Relaxed point defects in SiTeS (P21/c)

Each is one defect in a periodic cell, named by the atoms that it adds and removes. Nearby atoms may have rearranged, and its site needn't be the most stable one. Unless it was free, the lattice is the bulk crystal's, which may come from another functional.

One interstitial Rh atom (RhS16Si16Te16, charge +2, atomic moments summing to 0.7 μB), relaxed in HSE06:
49
Lattice="5.2319 -7.6883 5.7014 5.2319 7.6883 5.7014 -4.3938 0 12.5922" pbc="T T T"
Te 0.909 0.972 3.276
Te 3.163 -3.573 4.554
Te 3.244 4.717 5.58
S 4.038 0.664 5.885
S -0.836 -0.84 6.261
Rh 4.763 -3.213 6.396
Si 5.828 -6.719 6.507
Si 3.415 4.868 8.075
Si 3.461 -2.669 8.189
S 2.821 -4.606 8.839
S 5.557 -2.834 8.767
Te 2.154 -0.666 8.761
S 2.798 2.967 8.849
S 5.416 4.86 8.845
Te 6.262 1.019 9.004
Te -1.179 0.918 9.509
Si 4.823 -4.718 9.597
Si 4.79 2.957 9.6
Si 2.378 -0.831 11.274
S 9.075 0.873 11.46
Te 0.946 -2.794 11.833
Te 1.063 4.79 11.857
S 4.37 -0.849 12.009
Te 5.022 -4.585 12.089
S 1.729 1.036 12.057
Te 5.071 3.061 12.093
S -3.031 -0.842 12.608
Si 3.73 -6.643 12.701
Si 3.745 1.053 12.784
Si 1.292 -3 14.277
Si 1.28 4.845 14.348
Te 7.337 -0.809 14.423
S 0.727 -4.97 14.861
S 3.228 -2.884 15.118
S 0.591 2.964 15.104
S 3.284 4.78 15.084
Te 3.888 0.885 15.276
Te -0.35 -1.425 15.552
Si 2.642 -4.838 15.804
Si 2.582 2.926 15.872
Si 7.621 -0.897 16.912
Si 0.191 6.706 17.535
S 6.966 0.996 17.667
Si 0.571 -1.193 17.997
S 2.597 -0.648 18.243
Te 2.641 -4.605 18.348
Te 2.725 3.19 18.364
Si 1.657 1.084 19.101
Te 5.211 -0.84 20.759

One interstitial Rh atom (RhS16Si16Te16, charge +1), loosely relaxed in HSE06:
49
Lattice="5.2319 -7.6883 5.7014 5.2319 7.6883 5.7014 -4.3938 0 12.5922" pbc="T T T"
Te 0.928 0.889 3.228
Te 3.316 -2.972 5.506
Te 3.192 4.716 5.541
S 3.881 0.927 5.619
S -0.691 -0.831 6.201
Si 5.869 -6.694 6.443
Si 5.841 1 6.459
Si 3.48 -2.898 8.002
Si 3.425 4.798 8.04
Te 2.072 -0.955 8.641
S 2.827 -4.783 8.768
S 5.465 -2.905 8.791
S 5.414 4.792 8.798
S 2.734 2.973 8.93
Te 6.009 0.865 8.958
Si 4.815 -4.796 9.547
Te -1.367 0.865 9.469
Si 4.757 2.926 9.614
Si 9.738 -0.938 10.655
Si 2.142 -1.197 11.115
Si 2.581 6.683 11.13
S 9.094 0.953 11.396
S 1.18 0.576 11.81
Te 1.027 -3.278 11.867
Te 4.955 -4.658 12.044
Te 1.459 4.53 11.965
S 4.039 -0.847 12.054
Te 5.185 2.777 12.083
S -3.119 -0.902 12.572
Si 3.091 0.965 12.611
Si 3.705 -6.704 12.689
Rh 3.015 2.999 13.499
Si 1.233 -2.913 14.341
Te 7.34 -0.89 14.394
Si 1.349 4.992 14.468
S 0.926 2.914 14.929
Te -0.033 -0.848 14.96
S 3.24 -2.94 15.086
S 0.553 -4.763 15.165
Te 4.053 1.133 15.197
S 3.289 5.021 15.393
Si 2.568 -4.815 15.862
Si 2.743 3.033 16.111
Si 0.208 -0.944 17.458
S 6.937 0.758 17.633
S 2.201 -0.825 18.237
Te 2.832 -4.73 18.348
Te 2.716 3.098 18.59
Te 5.037 -0.864 20.741

One interstitial Rh atom (RhS16Si16Te16, atomic moments summing to 0.8 μB), relaxed in HSE06:
49
Lattice="5.2319 -7.6883 5.7014 5.2319 7.6883 5.7014 -4.3938 0 12.5922" pbc="T T T"
Te 0.925 0.871 3.278
Te 2.816 -2.901 5.538
S 4.007 0.8 5.611
Te 3.259 4.721 5.606
Rh 5.223 -2.712 6.397
S -0.855 -0.916 6.352
Si 5.825 -6.69 6.513
Si -1.521 0.98 7.08
Si 3.519 -2.912 8.008
Si 3.47 4.786 8.102
Te 2.234 -0.898 8.721
S 2.876 -4.781 8.831
S 5.56 -2.926 8.929
S 2.788 2.905 8.852
S 5.469 4.711 8.853
Te 6.121 0.841 8.961
Si 4.843 -4.811 9.636
Te -1.324 0.878 9.585
Si 4.782 2.831 9.616
Si 2.389 -1.006 11.209
Si 2.392 6.725 11.262
S 9.086 0.919 11.422
Te 1.058 -3.016 11.824
Te 1.047 4.738 11.908
S 1.694 0.876 11.954
Te 5.055 -4.719 12.135
S 4.352 -0.961 12.052
Te 5.012 2.915 12.112
S -3.058 -0.845 12.626
Si 3.668 0.933 12.764
Si 1.277 -2.901 14.308
Si 1.276 4.816 14.403
Te 7.4 -0.892 14.469
Te 0.039 -0.879 15
S 0.575 -4.764 15.096
S 3.265 -2.957 15.101
S 0.597 2.929 15.142
S 3.262 4.762 15.177
Te 3.921 0.887 15.258
Si 2.552 -4.807 15.871
Si 2.586 2.874 15.924
Si 0.331 -1.103 17.465
S 6.96 0.933 17.691
S 2.42 -0.875 18.27
Te 2.702 -4.61 18.402
Te 2.815 2.975 18.415
Si 1.555 0.92 19.053
Te 5.175 -0.88 20.769
Si 5.409 -0.953 23.259

One interstitial Rh atom (RhS16Si16Te16, charge -1), relaxed in HSE06:
49
Lattice="5.2319 -7.6883 5.7014 5.2319 7.6883 5.7014 -4.3938 0 12.5922" pbc="T T T"
Te 0.931 0.92 3.261
Te 2.814 -2.992 5.457
Te 3.228 4.715 5.613
S 3.94 0.784 5.677
S -0.851 -0.924 6.319
Si 5.861 -6.711 6.491
Rh 5.288 -2.724 6.456
Si 5.907 0.907 6.46
Si -1.505 0.978 7.052
Si 3.571 -2.84 7.905
Si 3.465 4.784 8.104
Te 2.192 -0.895 8.702
S 2.895 -4.689 8.814
S 2.793 2.911 8.873
S 5.463 4.728 8.852
S 5.611 -2.865 8.952
Te 6.121 0.858 8.964
Si 4.86 -4.738 9.599
Te -1.33 0.86 9.552
Si 4.796 2.845 9.63
Si 2.394 -1 11.179
Si 2.391 6.726 11.25
S 9.114 0.904 11.406
Te 1.067 -2.995 11.851
S 1.686 0.874 11.949
Te 1.041 4.741 11.904
S 4.357 -0.938 12.034
Te 5.067 -4.72 12.117
Te 5.011 2.923 12.131
S -3.06 -0.913 12.654
Si 3.658 0.943 12.759
Si 1.279 -2.872 14.345
Si 1.272 4.807 14.4
Te 7.389 -0.891 14.459
S 0.582 -4.76 15.086
S 3.282 -2.976 15.104
Te 0.063 -0.866 15.092
S 0.598 2.914 15.124
S 3.26 4.748 15.168
Te 3.922 0.879 15.256
Si 2.557 -4.827 15.861
Si 2.581 2.864 15.928
Si 0.21 -1.173 17.598
Si 0.184 6.707 17.573
S 6.967 0.934 17.677
S 2.405 -0.85 18.305
Te 2.739 -4.676 18.373
Te 2.76 2.987 18.414
Te 5.168 -0.902 20.784

One interstitial Rh atom (RhS16Si16Te16, charge +3), loosely relaxed in HSE06:
49
Lattice="5.2319 -7.6883 5.7014 5.2319 7.6883 5.7014 -4.3938 0 12.5922" pbc="T T T"
Te 0.882 0.953 3.291
Te 3.459 -3.908 4.449
Si 4.903 -1.172 5.393
Te 3.242 4.8 5.582
S 3.982 0.666 5.912
S -0.855 -0.797 6.295
Rh 4.835 -3.237 6.353
Si 5.848 -6.698 6.523
Si 3.422 -2.728 8.116
Si 3.471 4.886 8.087
S 5.523 -2.834 8.713
S 2.799 -4.645 8.826
Te 2.108 -0.741 8.768
S 2.817 2.974 8.805
S 5.477 4.817 8.857
Te 6.233 0.963 8.998
Te -1.227 0.958 9.505
Si 4.8 -4.717 9.582
Si 4.79 2.927 9.598
Si 2.396 -0.893 11.277
S 9.106 0.979 11.393
Te 1.088 4.802 11.841
Te 0.962 -2.876 11.895
S 4.387 -0.885 12.007
S 1.724 0.974 12.039
Te 5.02 -4.54 12.069
Te 5.048 3.05 12.086
S -3.042 -0.809 12.586
Si 3.707 -6.584 12.68
Si 3.742 1.019 12.769
Si 1.26 -2.908 14.341
Si 1.3 4.844 14.332
Te 7.39 -0.785 14.413
S 0.66 -4.886 15.12
S 0.599 2.966 15.078
S 3.294 4.782 15.09
S 3.202 -2.813 15.166
Te 3.89 0.88 15.264
Te -0.472 -1.442 15.578
Si 2.718 -4.761 15.915
Si 2.583 2.921 15.863
Si 7.614 -0.858 16.912
S 6.945 1.049 17.648
S 2.533 -0.655 18.208
Te 2.688 3.178 18.366
Te 2.73 -4.579 18.454
Si 1.617 1.075 19.102
Te 5.208 -0.827 20.697
Si 5.424 -0.934 23.171
